Relaxed structures: RhIr2Te6

In RhIr2Te6, one Ir atom in 12 was replaced by Sb or Bi. All runs used one cell of 54 atoms, in which the atoms and the lattice relaxed.

Sb substituting for Ir in RhIr2Te6 (C2/m), 1 in 12, relaxed in r2SCAN:
54
Lattice="0.08 0 -10.9507 0 12.1265 0 10.0152 -6.0633 5.4872" pbc="T T T"
Rh 0.108 4.016 -10.896
Rh 0.108 8.111 -10.896
Ir 3.252 2.028 -8.242
Ir 3.275 6.063 -8.248
Ir 3.252 10.098 -8.242
Te 0.956 6.063 -7.056
Te 0.926 2.003 -7.032
Te 0.926 10.123 -7.032
Te 4.436 4.049 -6.916
Te 4.436 8.078 -6.916
Te 4.235 0 -6.803
Te 7.678 6.063 -6.636
Te 7.732 -2.179 -6.532
Te 7.732 2.179 -6.532
Rh 0.049 0 -5.476
Rh 0.092 4.029 -5.543
Rh 10.09 6.063 -5.457
Rh 0.092 8.097 -5.543
Te 2.41 0 -4.258
Te 2.478 4.036 -4.313
Te 2.478 8.091 -4.313
Te 5.676 -2.024 -3.974
Te 5.676 2.024 -3.974
Te 5.697 6.063 -4
Te 9.196 -4.061 -3.912
Te 9.196 0 -3.923
Te 9.196 4.061 -3.912
Ir 3.226 2.019 -2.752
Ir 3.225 6.063 -2.767
Ir 3.226 10.107 -2.752
Ir 6.87 -4.044 -2.678
Ir 6.871 0 -2.681
Ir 6.87 4.044 -2.678
Te 0.892 2.016 -1.523
Te 4.404 4.045 -1.454
Te 0.925 6.063 -1.479
Te 4.404 8.081 -1.454
Te 0.892 10.11 -1.523
Te 4.402 0 -1.445
Te 7.667 -2.022 -1.16
Te 7.667 2.022 -1.16
Te 7.654 6.063 -1.148
Te 2.419 0 1.16
Te 2.414 4.055 1.169
Te 2.414 8.071 1.169
Te 5.517 -2.255 1.307
Te 5.517 2.255 1.307
Te 9.387 0 1.437
Te 9.175 -4.04 1.537
Te 9.175 4.04 1.537
Te 5.651 6.063 1.451
Sb 6.773 0 2.727
Ir 6.824 -4.069 2.757
Ir 6.824 4.069 2.757

Sb substituting for Ir in RhIr2Te6 (C2/m), 1 in 12, relaxed in PBEsol:
54
Lattice="0.1051 0 -10.6996 0 12.0902 0 9.9479 -6.0451 5.3379" pbc="T T T"
Rh 0.133 4.006 -10.651
Rh 0.133 8.084 -10.651
Ir 3.285 6.045 -8.053
Ir 3.257 2.021 -8.044
Ir 3.257 10.069 -8.044
Te 0.943 1.996 -6.856
Te 0.971 6.045 -6.882
Te 0.943 10.094 -6.856
Te 4.449 4.036 -6.734
Te 4.449 8.054 -6.734
Te 4.24 0 -6.617
Te 7.65 6.045 -6.501
Te 7.701 -2.172 -6.398
Te 7.701 2.172 -6.398
Rh 0.104 4.015 -5.408
Rh 10.045 6.045 -5.358
Rh 0.104 8.075 -5.408
Rh 0.066 0 -5.346
Te 2.404 0 -4.154
Te 2.475 4.021 -4.221
Te 2.475 8.069 -4.221
Te 5.656 6.045 -3.956
Te 9.149 -4.049 -3.861
Te 5.638 -2.019 -3.929
Te 9.148 0 -3.874
Te 5.638 2.019 -3.929
Te 9.149 4.049 -3.861
Ir 6.837 0 -2.652
Ir 3.217 2.014 -2.68
Ir 3.214 6.045 -2.704
Ir 3.217 10.076 -2.68
Ir 6.836 -4.032 -2.647
Ir 6.836 4.032 -2.647
Te 0.894 2.011 -1.477
Te 0.894 10.079 -1.477
Te 4.401 0 -1.386
Te 4.401 4.038 -1.404
Te 0.937 6.045 -1.425
Te 4.401 8.052 -1.404
Te 7.626 -2.015 -1.15
Te 7.626 2.015 -1.15
Te 7.618 6.045 -1.14
Te 2.4 0 1.13
Te 2.404 4.043 1.136
Te 2.404 8.047 1.136
Te 5.461 -2.258 1.224
Te 5.461 2.258 1.224
Te 9.333 0 1.391
Te 5.6 6.045 1.367
Te 9.118 -4.026 1.466
Te 9.118 4.026 1.466
Sb 6.718 0 2.613
Ir 6.779 -4.057 2.663
Ir 6.779 4.057 2.663

Bi substituting for Ir in RhIr2Te6 (C2/m), 1 in 12, relaxed in r2SCAN:
54
Lattice="0.062 0 -10.9477 0 12.1464 0 10.0513 -6.0732 5.5029" pbc="T T T"
Rh 0.103 4.018 -10.892
Rh 0.103 8.129 -10.892
Ir 3.273 6.073 -8.25
Ir 3.217 2.036 -8.234
Ir 3.217 10.11 -8.234
Te 0.948 6.073 -7.066
Te 0.901 2.003 -7.03
Te 0.901 10.143 -7.03
Te 4.429 4.055 -6.918
Te 4.429 8.092 -6.918
Te 4.165 0 -6.774
Te 7.689 6.073 -6.62
Te 7.746 -2.233 -6.469
Te 7.746 2.233 -6.469
Rh 0.047 0 -5.466
Rh 0.093 4.034 -5.547
Rh 0.093 8.113 -5.547
Rh 10.105 6.073 -5.439
Te 2.412 0 -4.257
Te 2.486 4.039 -4.317
Te 2.486 8.107 -4.317
Te 5.703 -2.032 -3.955
Te 5.703 2.032 -3.955
Te 5.713 6.073 -3.98
Te 9.21 -4.068 -3.892
Te 9.214 0 -3.914
Te 9.21 4.068 -3.892
Ir 3.235 2.019 -2.76
Ir 3.232 6.073 -2.775
Ir 3.235 10.127 -2.76
Ir 6.892 0 -2.658
Ir 6.885 -4.051 -2.649
Ir 6.885 4.051 -2.649
Te 0.896 2.017 -1.524
Te 4.404 4.054 -1.458
Te 0.932 6.073 -1.48
Te 4.404 8.092 -1.458
Te 0.896 10.129 -1.524
Te 4.41 0 -1.44
Te 7.688 -2.025 -1.135
Te 7.688 2.025 -1.135
Te 7.676 6.073 -1.122
Te 2.417 0 1.166
Te 2.423 4.063 1.171
Te 2.423 8.084 1.171
Te 5.506 -2.306 1.289
Te 5.506 2.306 1.289
Te 9.474 0 1.444
Te 5.68 6.073 1.454
Te 9.202 -4.044 1.56
Te 9.202 4.044 1.56
Bi 6.809 0 2.717
Ir 6.852 -4.095 2.77
Ir 6.852 4.095 2.77

Bi substituting for Ir in RhIr2Te6 (C2/m), 1 in 12, relaxed in PBEsol:
54
Lattice="0.0931 0 -10.7048 0 12.1101 0 9.9725 -6.0551 5.3518" pbc="T T T"
Rh 0.132 4.009 -10.654
Rh 0.132 8.101 -10.654
Ir 3.285 6.055 -8.059
Ir 3.231 2.028 -8.043
Ir 3.231 10.082 -8.043
Te 0.923 1.994 -6.86
Te 0.967 6.055 -6.898
Te 0.923 10.116 -6.86
Te 4.442 4.042 -6.74
Te 4.442 8.068 -6.74
Te 4.181 0 -6.597
Te 7.658 6.055 -6.495
Te 7.711 -2.221 -6.354
Te 7.711 2.221 -6.354
Rh 0.108 4.018 -5.419
Rh 10.056 6.055 -5.35
Rh 0.108 8.092 -5.419
Rh 0.065 0 -5.341
Te 2.404 0 -4.151
Te 2.481 4.024 -4.228
Te 2.481 8.086 -4.228
Te 9.159 -4.057 -3.851
Te 5.658 -2.026 -3.916
Te 9.161 0 -3.874
Te 5.658 2.026 -3.916
Te 9.159 4.057 -3.851
Te 5.668 6.055 -3.944
Ir 3.224 2.015 -2.687
Ir 3.218 6.055 -2.717
Ir 3.224 10.095 -2.687
Ir 6.847 -4.039 -2.627
Ir 6.853 0 -2.637
Ir 6.847 4.039 -2.627
Te 0.898 2.013 -1.476
Te 0.898 10.097 -1.476
Te 4.408 0 -1.382
Te 4.399 4.049 -1.411
Te 0.944 6.055 -1.424
Te 4.399 8.061 -1.411
Te 7.641 -2.018 -1.133
Te 7.641 2.018 -1.133
Te 7.634 6.055 -1.124
Te 2.4 0 1.136
Te 2.411 4.051 1.14
Te 2.411 8.059 1.14
Te 5.444 -2.31 1.209
Te 5.444 2.31 1.209
Te 9.413 0 1.391
Te 5.62 6.055 1.368
Te 9.136 -4.03 1.483
Te 9.136 4.03 1.483
Bi 6.747 0 2.595
Ir 6.798 -4.08 2.672
Ir 6.798 4.08 2.672
